Relaxed point defects in DyIn3O6 (Pcca)

Each is one defect in a periodic cell, named by the atoms that it adds and removes. Nearby atoms may have rearranged, and its site needn't be the most stable one. Unless it was free, the lattice is the bulk crystal's, which may come from another functional.

One O vacancy (Dy8In24O47, charge +2), loosely relaxed in r2SCAN:
79
Lattice="10.263 0 0 0 10.2719 0 0 0 10.2894" pbc="T T T"
In 4.741 2.621 0.029
In 9.932 2.647 0.004
In 0.526 7.723 0.136
Dy 7.699 0.016 0.25
In 2.546 5.126 0.394
O 6.347 1.627 1.041
O 9.065 8.54 0.955
O 3.925 6.694 1.144
O 1.197 3.581 1.179
O 8.686 4.03 1.215
O 6.702 6.215 1.191
O 3.516 1.211 1.286
O 1.677 9.102 1.332
O 9.155 1.248 1.521
O 6.28 8.99 1.516
O 3.991 3.941 1.607
O 1.171 6.337 1.657
In 7.709 2.597 2.526
In 7.69 7.641 2.529
Dy 5.14 0.347 2.559
In 2.567 2.62 2.632
In 0.014 4.789 2.607
In 5.122 5.468 2.587
Dy 0.01 9.93 2.575
In 2.611 7.649 2.661
O 6.277 3.934 3.527
O 1.101 1.268 3.59
O 9.132 6.329 3.578
O 4.043 8.989 3.597
O 6.746 1.207 3.837
O 8.658 9.063 3.832
O 9.061 3.564 3.988
O 1.588 4.036 3.964
O 3.57 6.209 3.972
O 6.347 6.694 3.994
O 3.926 1.622 4.066
O 1.219 8.643 4.078
Dy 2.573 0.002 4.846
In 7.7 5.125 4.757
In 0.357 2.602 5.132
In 5.474 2.635 5.115
In 4.758 7.642 5.14
In 9.94 7.656 5.132
Dy 7.704 0.042 5.404
In 2.603 5.104 5.51
O 6.295 8.707 6.132
O 9.059 1.642 6.224
O 3.939 3.569 6.312
O 6.72 4.073 6.328
O 1.229 6.67 6.297
O 1.614 1.184 6.44
O 8.702 6.239 6.424
O 3.496 9.057 6.436
O 6.242 1.296 6.671
O 1.157 3.886 6.728
O 9.132 8.974 6.703
O 4.01 6.341 6.793
In 7.557 7.697 7.483
In 7.684 2.646 7.634
In 0.049 5.39 7.597
Dy 10.259 0.368 7.72
In 5.134 4.79 7.707
Dy 5.104 9.953 7.688
In 2.587 2.61 7.762
In 2.54 7.653 7.766
O 4.021 1.291 8.744
O 9.073 4.14 8.745
O 6.44 6.309 8.696
O 1.092 8.982 8.771
O 6.761 9.049 8.94
O 8.656 1.307 8.997
O 6.272 3.523 9.098
O 3.52 4.095 9.095
O 1.346 6.225 9.126
O 1.205 1.639 9.219
O 3.92 8.628 9.209
Dy 2.583 0.028 9.99
In 7.516 4.947 10.027
In 5.489 7.651 10.275

One O vacancy (Dy8In24O47, charge +1, atomic moments summing to 0.6 μB), relaxed in r2SCAN:
79
Lattice="10.263 0 0 0 10.2719 0 0 0 10.2894" pbc="T T T"
In 4.755 2.623 0.025
In 0.422 7.672 0.071
Dy 7.695 0.011 0.266
In 2.553 5.128 0.391
O 9.045 8.587 0.999
O 6.342 1.624 1.055
O 3.925 6.696 1.15
O 1.201 3.574 1.175
O 8.682 4.031 1.206
O 6.699 6.215 1.19
O 3.51 1.203 1.289
O 1.634 9.068 1.296
O 9.155 1.258 1.527
O 6.257 8.994 1.525
O 3.992 3.936 1.612
O 1.158 6.334 1.64
In 7.707 2.606 2.524
In 7.688 7.643 2.521
Dy 5.134 0.348 2.565
In 2.56 2.619 2.631
In 0.007 4.791 2.591
In 5.124 5.473 2.583
In 2.595 7.647 2.643
Dy 0.006 9.923 2.566
O 6.272 3.935 3.534
O 1.098 1.269 3.594
O 9.129 6.331 3.56
O 4.035 8.988 3.598
O 6.745 1.206 3.843
O 8.654 9.068 3.834
O 9.059 3.566 3.986
O 1.584 4.041 3.962
O 3.566 6.216 3.968
O 6.346 6.698 3.989
O 3.922 1.622 4.071
O 1.217 8.648 4.069
Dy 2.568 0 4.847
In 7.7 5.129 4.761
In 0.353 2.615 5.142
In 5.473 2.635 5.123
In 4.775 7.642 5.148
In 9.937 7.648 5.125
Dy 7.702 0.027 5.414
In 2.592 5.116 5.514
O 9.056 1.635 6.22
O 6.325 8.678 6.172
O 3.932 3.57 6.312
O 6.716 4.064 6.33
O 1.23 6.684 6.292
O 1.614 1.193 6.438
O 8.702 6.23 6.387
O 3.512 9.064 6.431
O 6.24 1.291 6.675
O 1.143 3.912 6.741
O 9.152 8.987 6.68
O 4.011 6.34 6.779
In 7.687 2.638 7.645
In 0.036 5.438 7.649
In 7.634 7.685 7.559
Dy 10.261 0.358 7.719
In 5.133 4.791 7.712
Dy 5.117 9.943 7.698
In 2.578 2.618 7.767
In 2.551 7.655 7.765
O 4.021 1.286 8.746
O 9.093 4.067 8.72
O 6.382 6.321 8.689
O 1.101 8.986 8.755
O 8.654 1.269 8.997
O 6.754 9.066 8.961
O 6.299 3.546 9.117
O 3.534 4.076 9.1
O 1.446 6.221 9.115
O 1.208 1.631 9.219
O 3.924 8.638 9.211
Dy 2.573 0.01 9.992
In 7.593 5.025 9.977
In 9.927 2.641 10.287
In 5.486 7.649 10.275

One Dy vacancy (Dy7In24O48, charge -3), loosely relaxed in r2SCAN:
79
Lattice="10.263 0 0 0 10.2719 0 0 0 10.2894" pbc="T T T"
In 4.788 2.63 0.023
In 9.904 2.62 0.012
In 5.483 7.676 0.001
In 0.375 7.681 0.082
In 2.57 5.149 0.389
Dy 7.833 10.237 0.402
O 8.932 8.455 0.929
O 6.326 1.628 1.067
O 1.217 3.576 1.142
O 8.682 4.118 1.182
O 6.692 6.222 1.179
O 3.942 6.684 1.162
O 1.785 8.911 1.177
O 3.523 1.22 1.284
O 9.113 1.386 1.492
O 6.224 9.009 1.543
O 3.988 3.932 1.621
O 1.14 6.278 1.618
In 7.741 2.605 2.51
In 7.747 7.656 2.496
Dy 5.13 0.362 2.571
In 2.52 2.604 2.632
In -0.001 4.773 2.57
In 5.131 5.488 2.57
In 2.514 7.657 2.645
O 6.273 3.932 3.521
O 9.121 6.277 3.523
O 4.037 9.009 3.597
O 1.147 1.386 3.65
O 6.739 1.219 3.857
O 9.045 3.577 3.999
O 1.58 4.118 3.959
O 3.571 6.222 3.962
O 6.319 6.684 3.98
O 8.476 8.909 3.965
O 3.936 1.627 4.074
O 1.331 8.455 4.212
Dy 2.427 10.237 4.74
In 7.691 5.149 4.752
In 0.358 2.62 5.128
In 5.474 2.629 5.119
In 4.778 7.678 5.14
In 9.889 7.681 5.058
Dy 7.738 10.263 5.391
In 2.548 5.177 5.527
O 9.059 1.65 6.218
O 6.335 8.661 6.23
O 3.922 3.593 6.306
O 6.702 4.057 6.327
O 8.67 6.24 6.315
O 1.177 6.682 6.347
O 3.514 9.093 6.418
O 1.64 1.179 6.454
O 6.232 1.297 6.68
O 9.166 9.01 6.712
O 1.136 3.927 6.756
O 3.994 6.352 6.759
Dy 10.262 0.367 7.715
In 7.685 2.612 7.664
In 5.13 4.807 7.715
In -0.001 5.488 7.715
In 7.726 7.685 7.674
Dy 5.131 9.929 7.715
In 2.576 2.613 7.767
In 2.537 7.685 7.756
O 9.125 3.926 8.674
O 6.267 6.352 8.671
O 1.097 9.011 8.717
O 4.029 1.297 8.751
O 8.622 1.179 8.979
O 6.748 9.092 9.013
O 6.339 3.595 9.124
O 3.559 4.058 9.104
O 1.592 6.239 9.115
O 9.084 6.682 9.084
O 1.203 1.648 9.214
O 3.927 8.661 9.201
In 7.714 5.176 9.903
Dy 2.524 10.262 10.041

One Dy vacancy (Dy7In24O48, charge -2, atomic moments summing to 0.9 μB), loosely relaxed in r2SCAN:
79
Lattice="10.263 0 0 0 10.2719 0 0 0 10.2894" pbc="T T T"
In 4.804 2.625 0.012
In 0.394 7.678 0.078
In 2.58 5.15 0.376
Dy 7.821 10.212 0.395
O 8.954 8.466 0.947
O 6.367 1.626 1.073
O 1.224 3.569 1.145
O 8.682 4.072 1.179
O 6.704 6.221 1.184
O 3.945 6.685 1.16
O 1.782 8.922 1.183
O 3.546 1.222 1.276
O 9.151 1.386 1.536
O 6.226 9.005 1.541
O 4.006 3.936 1.605
O 1.146 6.268 1.615
In 7.706 2.627 2.536
In 7.74 7.651 2.511
Dy 5.131 0.348 2.572
In 2.554 2.622 2.606
In -0.001 4.773 2.571
In 5.13 5.494 2.571
In 2.52 7.651 2.632
O 6.255 3.937 3.539
O 9.117 6.268 3.527
O 1.101 1.38 3.6
O 4.035 9.005 3.601
O 6.717 1.223 3.865
O 9.039 3.571 3.997
O 1.581 4.07 3.962
O 3.557 6.221 3.958
O 6.315 6.685 3.983
O 8.478 8.922 3.959
O 3.894 1.625 4.069
O 1.311 8.465 4.196
Dy 2.441 10.212 4.746
In 7.682 5.151 4.767
In 5.458 2.624 5.13
In 4.779 7.669 5.144
In 9.869 7.68 5.062
In 0.329 2.641 5.156
Dy 7.725 10.257 5.398
In 2.546 5.173 5.525
O 9.047 1.646 6.23
O 6.33 8.657 6.235
O 3.918 3.595 6.301
O 6.699 4.054 6.333
O 8.67 6.241 6.322
O 1.178 6.695 6.329
O 1.619 1.2 6.405
O 3.502 9.1 6.41
O 6.232 1.296 6.688
O 9.161 9.015 6.718
O 1.135 3.938 6.759
O 3.991 6.354 6.755
Dy -0.001 0.367 7.715
In 7.681 2.615 7.672
In 5.132 4.812 7.715
In -0.001 5.501 7.715
In 7.723 7.683 7.676
Dy 5.13 9.927 7.714
In 2.581 2.616 7.758
In 2.54 7.682 7.753
O 4.03 1.296 8.743
O 9.126 3.939 8.671
O 6.271 6.355 8.675
O 1.103 9.014 8.712
O 8.644 1.199 9.025
O 6.758 9.099 9.019
O 6.345 3.595 9.129
O 3.564 4.055 9.098
O 1.592 6.24 9.108
O 9.085 6.695 9.102
O 1.216 1.646 9.201
O 3.931 8.656 9.195
In 7.716 5.174 9.906
Dy 2.537 10.257 10.033
In 9.932 2.643 10.273
In 5.482 7.669 10.287

One In vacancy (Dy8In23O48, charge -3), loosely relaxed in r2SCAN:
79
Lattice="10.263 0 0 0 10.2719 0 0 0 10.2894" pbc="T T T"
In 0.353 7.637 0.021
Dy 7.692 0.03 0.294
In 2.623 5.059 0.38
O 9.043 8.632 1.082
O 6.452 1.522 1.15
O 1.169 3.552 1.169
O 8.685 4.064 1.181
O 6.721 6.218 1.184
O 3.942 6.724 1.152
O 1.574 8.995 1.248
O 3.259 0.964 1.526
O 9.225 1.276 1.531
O 6.228 8.977 1.544
O 1.154 6.305 1.623
O 3.838 4.033 1.8
Dy 5.119 0.437 2.49
In 7.671 2.615 2.471
In 7.681 7.655 2.511
Dy 0.036 9.919 2.55
In 2.559 2.619 2.624
In 0.01 4.778 2.565
In 5.11 5.458 2.561
In 2.598 7.657 2.6
O 6.287 3.951 3.525
O 9.134 6.337 3.534
O 1.074 1.279 3.643
O 4.054 8.99 3.602
O 8.667 9.071 3.85
O 6.755 1.227 3.901
O 9.048 3.56 3.958
O 1.549 4.057 3.987
O 3.539 6.252 3.981
O 6.339 6.698 3.968
O 3.946 1.631 4.114
O 1.228 8.649 4.073
In 7.701 5.13 4.746
Dy 2.596 0.025 4.838
In 5.5 2.639 5.134
In 9.933 7.645 5.129
In 0.337 2.64 5.166
In 4.779 7.642 5.153
Dy 7.696 0.014 5.438
In 2.589 5.128 5.541
O 9.042 1.637 6.222
O 6.358 8.64 6.187
O 3.94 3.577 6.267
O 6.72 4.06 6.293
O 8.701 6.225 6.322
O 1.219 6.711 6.317
O 1.586 1.22 6.406
O 3.509 9.039 6.411
O 6.255 1.271 6.688
O 1.127 3.948 6.74
O 9.17 8.989 6.681
O 4.023 6.331 6.759
Dy 0.027 0.362 7.719
In 7.679 2.636 7.682
In 0.032 5.492 7.737
In 7.697 7.65 7.659
Dy 5.113 9.932 7.715
In 2.598 2.641 7.797
In 5.109 4.726 7.801
In 2.588 7.64 7.805
O 3.821 1.116 8.492
O 9.196 3.941 8.675
O 6.252 6.371 8.663
O 1.118 9.004 8.74
O 3.389 4.225 8.933
O 8.663 1.199 8.984
O 6.434 3.623 9.044
O 6.761 9.076 8.991
O 1.552 6.261 9.138
O 9.042 6.703 9.125
O 1.174 1.635 9.221
O 3.936 8.639 9.235
In 7.664 5.104 9.886
Dy 2.606 0.083 9.992
In 9.911 2.637 10.272
In 5.494 7.644 10.275

One In vacancy (Dy8In23O48, charge -2, atomic moments summing to 0.9 μB), loosely relaxed in r2SCAN:
79
Lattice="10.263 0 0 0 10.2719 0 0 0 10.2894" pbc="T T T"
In 0.364 7.635 0.022
Dy 7.692 0.018 0.285
In 2.615 5.071 0.415
O 6.425 1.589 1.117
O 9.042 8.637 1.068
O 1.166 3.558 1.171
O 8.684 4.062 1.186
O 6.715 6.226 1.189
O 3.942 6.722 1.161
O 1.579 9 1.244
O 3.256 0.974 1.516
O 9.193 1.279 1.533
O 6.229 8.998 1.539
O 1.151 6.31 1.624
O 3.849 4.028 1.801
Dy 5.091 0.429 2.488
In 7.684 2.628 2.496
In 7.681 7.663 2.512
Dy 0.038 9.922 2.546
In 2.554 2.62 2.625
In 0.011 4.785 2.575
In 5.108 5.464 2.574
In 2.596 7.666 2.603
O 6.285 3.953 3.55
O 9.129 6.338 3.534
O 1.071 1.283 3.638
O 4.055 8.998 3.597
O 8.671 9.071 3.839
O 6.746 1.22 3.866
O 9.048 3.572 3.974
O 1.55 4.056 3.99
O 3.537 6.258 3.984
O 6.339 6.7 3.972
O 3.939 1.63 4.114
O 1.225 8.648 4.067
Dy 2.585 0.019 4.837
In 7.7 5.141 4.756
In 5.487 2.632 5.132
In 9.935 7.644 5.124
In 4.779 7.65 5.148
In 0.342 2.636 5.167
Dy 7.697 0.001 5.418
In 2.579 5.136 5.534
O 9.047 1.62 6.207
O 6.36 8.635 6.191
O 3.937 3.584 6.28
O 6.718 4.057 6.326
O 8.702 6.219 6.325
O 1.215 6.708 6.32
O 1.586 1.214 6.409
O 3.51 9.038 6.409
O 6.256 1.272 6.674
O 9.166 8.986 6.673
O 1.137 3.941 6.759
O 4.013 6.337 6.76
In 7.705 2.605 7.647
Dy 0.025 0.351 7.713
In 0.028 5.486 7.732
In 7.707 7.648 7.653
Dy 5.113 9.925 7.713
In 2.597 2.624 7.79
In 5.107 4.762 7.755
In 2.581 7.646 7.8
O 3.842 1.131 8.502
O 9.152 3.941 8.673
O 6.274 6.338 8.673
O 1.116 8.993 8.741
O 8.655 1.197 8.982
O 6.432 3.615 9.043
O 3.448 4.195 8.982
O 6.764 9.057 8.99
O 1.578 6.225 9.132
O 9.062 6.703 9.123
O 1.17 1.637 9.217
O 3.938 8.634 9.229
In 7.695 5.135 9.916
Dy 2.609 0.079 9.987
In 9.911 2.634 10.277
In 5.486 7.646 10.28

One interstitial O atom (Dy8In24O49, charge -2), loosely relaxed in r2SCAN:
81
Lattice="10.263 0 0 0 10.2719 0 0 0 10.2894" pbc="T T T"
In 9.904 2.607 0.015
In 5.505 7.792 0.047
O 5.117 10.229 0.022
Dy 7.516 0.046 0.317
In 2.602 5.172 0.372
O 9.077 8.675 1.043
O 6.374 1.863 1.188
O 1.186 3.628 1.152
O 8.693 4.077 1.202
O 6.73 6.24 1.191
O 3.956 6.752 1.182
O 3.326 1.332 1.299
O 1.657 9.075 1.267
O 9.118 1.288 1.563
O 4 3.988 1.598
O 1.148 6.366 1.607
O 6.391 8.934 1.786
Dy 5.081 0.359 2.392
In 7.782 7.624 2.543
Dy 0.021 9.945 2.524
In 7.703 2.648 2.579
In 2.536 2.696 2.638
In -0.001 4.815 2.551
In 5.161 5.502 2.56
In 2.59 7.673 2.623
O 1.081 1.308 3.612
O 6.255 3.965 3.593
O 9.162 6.328 3.566
O 4.03 9.023 3.581
O 6.707 1.178 3.865
O 3.565 6.24 3.942
O 8.738 9.076 3.879
O 3.914 1.646 4.029
O 9.05 3.592 4.002
O 1.547 4.078 3.961
O 6.366 6.699 4.017
O 1.247 8.667 4.072
In 7.679 5.135 4.799
Dy 2.596 0.035 4.858
In 5.464 2.587 5.14
In 9.952 7.662 5.135
In 0.31 2.611 5.16
In 4.799 7.685 5.15
Dy 7.667 10.239 5.433
In 2.585 5.131 5.494
O 9.016 1.607 6.223
O 3.899 3.569 6.279
O 6.697 4.03 6.349
O 8.714 6.193 6.331
O 1.211 6.674 6.286
O 6.349 8.627 6.261
O 1.531 1.196 6.417
O 3.556 9.097 6.422
O 6.231 1.247 6.711
O 1.104 3.939 6.731
O 4.005 6.307 6.693
O 9.182 8.966 6.681
In 7.667 2.598 7.673
In 5.102 4.779 7.731
In 10.26 5.454 7.74
In 2.55 7.621 7.704
In 7.726 7.578 7.654
Dy 10.242 0.329 7.771
In 2.492 2.641 7.755
Dy 5.177 9.904 7.897
O 3.898 1.345 8.533
O 9.11 3.909 8.686
O 6.26 6.297 8.695
O 1.142 8.986 8.729
O 8.608 1.2 9.03
O 6.944 8.954 8.985
O 6.303 3.53 9.112
O 3.528 4.045 9.099
O 1.563 6.195 9.089
O 9.075 6.647 9.14
O 3.879 8.398 9.083
O 1.192 1.599 9.249
In 7.656 5.11 9.919
Dy 2.753 10.218 9.981
In 4.746 2.511 10.255
In 0.358 7.667 10.274

One interstitial O atom (Dy8In24O49, charge -1, atomic moments summing to 0.8 μB), loosely relaxed in r2SCAN:
81
Lattice="10.263 0 0 0 10.2719 0 0 0 10.2894" pbc="T T T"
In 9.904 2.603 0.01
In 5.54 7.644 0.021
O 5.114 10.255 0.008
Dy 7.572 0.009 0.311
In 2.579 5.179 0.386
O 9.07 8.666 1.049
O 6.327 1.777 1.125
O 1.187 3.615 1.155
O 8.684 4.047 1.194
O 6.741 6.188 1.199
O 3.953 6.737 1.187
O 3.382 1.333 1.294
O 1.657 9.086 1.275
O 9.108 1.275 1.556
O 3.986 3.995 1.612
O 1.138 6.365 1.613
O 6.338 8.898 1.712
Dy 5.081 0.34 2.457
In 7.691 2.63 2.549
In 7.761 7.617 2.54
Dy 0.017 9.938 2.538
In 2.537 2.684 2.647
In 10.255 4.803 2.554
In 5.151 5.497 2.583
In 2.583 7.669 2.632
O 1.087 1.302 3.609
O 6.26 3.943 3.566
O 9.153 6.322 3.559
O 4.026 9.012 3.605
O 6.711 1.168 3.837
O 8.715 9.063 3.869
O 3.912 1.633 4.042
O 9.044 3.573 3.985
O 1.549 4.078 3.964
O 3.562 6.243 3.957
O 6.361 6.691 4.017
O 1.237 8.666 4.077
In 7.69 5.123 4.787
Dy 2.583 0.027 4.869
In 5.463 2.598 5.129
In 9.947 7.653 5.135
In 0.315 2.621 5.159
In 4.8 7.675 5.164
Dy 7.679 10.246 5.424
In 2.573 5.148 5.506
O 9.025 1.607 6.217
O 3.902 3.581 6.276
O 6.7 4.03 6.336
O 8.712 6.195 6.329
O 1.217 6.698 6.306
O 6.349 8.641 6.25
O 1.549 1.209 6.425
O 3.551 9.105 6.455
O 6.236 1.26 6.688
O 1.11 3.95 6.735
O 4.002 6.329 6.725
O 9.175 8.971 6.683
In 7.726 7.591 7.647
In 7.677 2.603 7.663
In 5.112 4.779 7.71
In 0.006 5.469 7.738
In 2.567 7.642 7.74
Dy 10.246 0.335 7.755
In 2.504 2.655 7.754
Dy 5.178 9.93 7.835
O 3.933 1.377 8.587
O 9.124 3.908 8.679
O 6.276 6.282 8.682
O 1.154 8.997 8.736
O 8.606 1.188 9.019
O 6.882 8.946 8.996
O 6.31 3.539 9.107
O 3.522 4.087 9.093
O 1.577 6.226 9.098
O 9.075 6.658 9.137
O 1.194 1.608 9.243
O 3.933 8.486 9.16
In 7.684 5.095 9.906
Dy 2.692 10.261 9.983
In 4.723 2.634 10.274
In 0.359 7.67 10.282

One interstitial Dy atom (Dy9In24O48, charge +3), loosely relaxed in r2SCAN:
81
Lattice="10.263 0 0 0 10.2719 0 0 0 10.2894" pbc="T T T"
Dy 7.678 10.228 0.248
In 2.576 5.156 0.365
O 6.19 1.538 0.901
O 9.033 8.597 1.044
O 1.242 3.598 1.175
O 6.699 6.019 1.159
O 3.914 6.706 1.179
O 3.433 1.191 1.263
O 8.691 3.934 1.3
O 1.615 9.031 1.252
Dy 6.528 3.643 1.376
O 9.203 1.195 1.5
O 6.228 8.913 1.521
O 4.187 3.926 1.588
O 1.149 6.346 1.602
Dy 5.114 0.322 2.526
In 7.68 7.631 2.499
In 2.555 2.616 2.628
In 0.071 4.853 2.613
In 2.542 7.685 2.622
Dy 0.028 9.805 2.55
In 4.969 5.654 2.728
In 8.453 2.194 3.108
O 6.3 3.971 3.546
O 9.094 6.347 3.517
O 0.98 1.309 3.588
O 4.009 9.007 3.578
O 6.786 1.219 3.801
O 8.617 9.089 3.822
O 3.938 1.623 4.034
O 1.653 4.051 3.961
O 3.463 6.305 4.015
O 6.296 6.743 3.989
O 1.208 8.65 4.076
O 9.196 3.724 4.173
Dy 2.544 0.01 4.837
In 7.654 5.196 4.806
In 9.911 7.652 5.118
In 0.458 2.648 5.25
In 5.454 2.641 5.151
In 4.728 7.689 5.192
Dy 7.674 10.227 5.454
In 2.569 5.156 5.562
O 9.023 1.645 6.137
O 6.312 8.652 6.195
O 3.917 3.58 6.314
O 8.675 6.247 6.324
O 1.202 6.72 6.287
O 1.597 1.203 6.423
O 6.691 4.057 6.375
O 3.483 9.079 6.411
O 9.147 9.011 6.648
O 6.223 1.29 6.679
O 1.143 3.973 6.778
O 3.992 6.343 6.775
In 7.69 7.698 7.598
Dy 10.229 0.362 7.694
In 2.516 2.631 7.729
In 7.68 2.625 7.661
In 5.11 4.803 7.737
In 0.028 5.529 7.678
Dy 5.115 9.895 7.697
In 2.542 7.661 7.757
O 3.894 1.209 8.598
O 6.276 6.362 8.638
O 9.133 3.989 8.688
O 1.067 8.998 8.709
O 8.63 1.249 9.004
O 9.108 6.808 9.033
O 6.739 9.056 8.973
O 3.509 4.027 9.087
O 1.587 6.229 9.098
O 1.19 1.635 9.207
O 3.911 8.631 9.209
O 6.32 3.626 9.309
In 7.827 5.325 9.714
Dy 2.503 10.214 9.948
In 4.507 2.446 10.119
In 5.455 7.617 10.246
In 9.945 2.649 10.263
In 0.369 7.645 10.281

One interstitial In atom (Dy8In25O48, charge +3), loosely relaxed in r2SCAN:
81
Lattice="10.263 0 0 0 10.2719 0 0 0 10.2894" pbc="T T T"
Dy 7.712 10.244 0.269
In 2.584 5.179 0.35
O 6.353 1.602 1.055
O 8.651 4.042 1.134
O 9.043 8.607 1.115
O 1.191 3.568 1.173
O 6.69 6.201 1.171
O 3.902 6.757 1.158
O 3.43 1.281 1.318
O 1.559 9.342 1.333
In 1.289 1.447 1.367
O 9.354 1.258 1.48
O 6.238 8.982 1.523
O 4.048 4.001 1.578
O 1.136 6.382 1.589
In 7.687 2.632 2.503
In 10.247 4.8 2.548
In 7.641 7.584 2.515
Dy 5.158 0.319 2.57
In 5.145 5.541 2.574
In 2.562 7.659 2.641
Dy 10.08 9.719 2.738
In 2.968 2.958 3
O 1.158 1.288 3.502
O 6.236 3.916 3.513
O 9.124 6.303 3.515
O 4.003 8.988 3.594
O 6.803 1.165 3.813
O 9.065 3.543 3.934
O 3.529 6.194 3.947
O 8.515 8.928 3.943
O 1.558 4.081 4.01
O 6.326 6.674 3.989
O 3.997 1.583 4.144
O 1.173 8.61 4.093
In 7.693 5.116 4.747
Dy 2.552 10.236 4.862
In 0.321 2.641 5.182
In 5.545 2.631 5.156
In 4.781 7.621 5.15
In 9.881 7.575 5.171
Dy 7.686 10.255 5.465
In 2.566 5.152 5.579
O 9.062 1.604 6.211
O 6.336 8.625 6.205
O 3.92 3.549 6.283
O 6.704 4.056 6.31
O 8.666 6.2 6.322
O 1.197 6.681 6.305
O 3.501 9.051 6.427
O 1.596 1.2 6.452
O 6.227 1.266 6.668
O 4.004 6.315 6.738
O 9.176 8.987 6.708
O 1.131 3.914 6.794
In 7.646 2.615 7.601
In 7.693 7.635 7.643
Dy 10.254 0.322 7.738
In 5.124 4.781 7.7
In 10.254 5.501 7.697
In 2.563 7.589 7.727
Dy 5.17 9.885 7.666
In 2.595 2.605 7.762
O 9.027 4.004 8.554
O 4.005 1.23 8.75
O 6.257 6.327 8.652
O 1.155 8.965 8.753
O 8.612 1.237 8.969
O 6.775 9.071 8.993
O 6.321 3.556 9.101
O 3.537 4.019 9.107
O 1.559 6.217 9.096
O 9.04 6.707 9.119
O 3.999 8.515 9.123
O 1.177 1.556 9.445
In 7.641 5.164 9.864
Dy 2.728 10.043 9.869
In 9.702 2.768 10.067
In 4.795 2.622 10.267
In 0.306 7.637 10.274
In 5.519 7.612 10.26

One interstitial In atom (Dy8In25O48, charge +1), loosely relaxed in r2SCAN:
81
Lattice="10.263 0 0 0 10.2719 0 0 0 10.2894" pbc="T T T"
In 0.375 7.648 0.009
Dy 7.716 10.244 0.269
In 2.576 5.144 0.37
O 6.343 1.662 1.077
O 9.043 8.62 1.057
O 1.215 3.589 1.169
O 8.635 4 1.212
O 6.716 6.128 1.169
O 3.915 6.715 1.199
O 3.495 1.177 1.252
In 6.424 3.851 1.258
O 1.61 9.058 1.276
O 9.235 1.224 1.499
O 6.233 8.974 1.514
O 4.108 3.934 1.602
O 1.14 6.346 1.605
In 7.68 7.653 2.521
Dy 5.114 0.323 2.561
In 2.551 2.612 2.624
In 0.04 4.825 2.599
In 2.534 7.685 2.632
Dy 0.019 9.863 2.572
In 4.942 5.639 2.774
In 8.084 2.322 2.853
O 6.311 3.928 3.481
O 9.102 6.339 3.526
O 1.074 1.277 3.589
O 4.018 9 3.596
O 8.63 9.088 3.842
O 6.714 1.155 3.888
O 3.92 1.623 4.045
O 1.617 4.048 3.957
O 3.439 6.318 4.043
O 6.303 6.724 4.014
O 9.13 3.627 4.074
O 1.207 8.662 4.085
In 7.685 5.162 4.786
Dy 2.559 0.006 4.852
In 9.919 7.639 5.119
In 0.396 2.621 5.186
In 5.448 2.616 5.155
In 4.744 7.68 5.204
Dy 7.693 10.243 5.472
In 2.553 5.132 5.558
O 9.039 1.627 6.191
O 6.333 8.648 6.207
O 3.91 3.569 6.313
O 6.685 4.044 6.333
O 8.686 6.229 6.32
O 1.215 6.718 6.294
O 1.585 1.192 6.419
O 3.498 9.069 6.431
O 6.231 1.279 6.709
O 1.124 3.943 6.747
O 9.169 8.997 6.658
O 3.996 6.332 6.779
In 7.704 7.682 7.605
Dy 10.246 0.348 7.709
In 2.511 2.624 7.727
In 7.695 2.631 7.651
In 5.119 4.796 7.728
In 0.041 5.514 7.669
Dy 5.13 9.885 7.7
In 2.555 7.647 7.766
O 3.905 1.192 8.603
O 9.156 3.973 8.659
O 6.305 6.344 8.652
O 1.091 8.987 8.723
O 8.639 1.233 9.002
O 9.142 6.825 9.018
O 6.754 9.065 8.988
O 3.519 4.007 9.088
O 1.596 6.22 9.1
O 1.204 1.62 9.208
O 6.322 3.578 9.236
O 3.919 8.628 9.217
In 7.895 5.331 9.739
Dy 2.516 10.218 9.957
In 4.573 2.428 10.113
In 9.938 2.642 10.253
In 5.465 7.622 10.261

One interstitial In atom (Dy8In25O48, charge +2, atomic moments summing to 0.7 μB), loosely relaxed in r2SCAN:
81
Lattice="10.263 0 0 0 10.2719 0 0 0 10.2894" pbc="T T T"
In 0.377 7.65 0.006
Dy 7.714 10.239 0.268
In 2.576 5.151 0.363
O 6.333 1.678 1.073
O 9.038 8.611 1.056
O 1.219 3.594 1.17
O 8.623 3.99 1.21
O 6.699 6.083 1.167
O 3.916 6.71 1.196
O 3.494 1.188 1.252
In 6.433 3.834 1.27
O 1.61 9.053 1.275
O 9.226 1.227 1.505
O 6.231 8.958 1.516
O 4.152 3.939 1.585
O 1.143 6.342 1.603
In 7.679 7.649 2.52
Dy 5.113 0.323 2.563
In 2.554 2.608 2.622
In 0.048 4.828 2.604
In 2.533 7.685 2.632
Dy 0.02 9.857 2.572
In 4.945 5.65 2.77
In 8.108 2.314 2.875
O 6.32 3.935 3.467
O 9.099 6.336 3.518
O 1.072 1.281 3.585
O 4.019 8.998 3.593
O 8.622 9.084 3.84
O 6.72 1.168 3.886
O 3.926 1.629 4.043
O 1.628 4.045 3.952
O 3.443 6.312 4.039
O 6.303 6.72 4.009
O 9.137 3.635 4.073
O 1.205 8.658 4.083
In 7.687 5.165 4.787
Dy 2.556 0.005 4.851
In 9.918 7.642 5.119
In 0.404 2.62 5.188
In 5.45 2.613 5.161
In 4.74 7.682 5.204
Dy 7.694 10.241 5.475
In 2.552 5.135 5.56
O 9.039 1.633 6.186
O 6.331 8.646 6.205
O 3.915 3.573 6.314
O 6.685 4.045 6.337
O 8.683 6.231 6.319
O 1.211 6.716 6.29
O 1.59 1.195 6.42
O 3.495 9.067 6.43
O 6.233 1.286 6.716
O 1.126 3.946 6.747
O 9.167 8.996 6.66
O 3.994 6.333 6.778
In 7.703 7.686 7.606
Dy 10.245 0.351 7.706
In 2.512 2.624 7.725
In 7.699 2.629 7.65
In 5.115 4.801 7.729
In 0.04 5.515 7.667
Dy 5.128 9.883 7.699
In 2.548 7.65 7.763
O 3.909 1.197 8.606
O 9.149 3.975 8.663
O 6.301 6.342 8.655
O 1.087 8.989 8.723
O 8.633 1.239 9.005
O 9.138 6.819 9.022
O 6.752 9.059 8.992
O 3.52 4.011 9.09
O 1.593 6.22 9.098
O 1.202 1.627 9.21
O 3.916 8.627 9.217
O 6.317 3.597 9.276
In 7.889 5.33 9.729
Dy 2.512 10.216 9.957
In 4.563 2.43 10.115
In 9.937 2.638 10.254
In 5.459 7.622 10.255
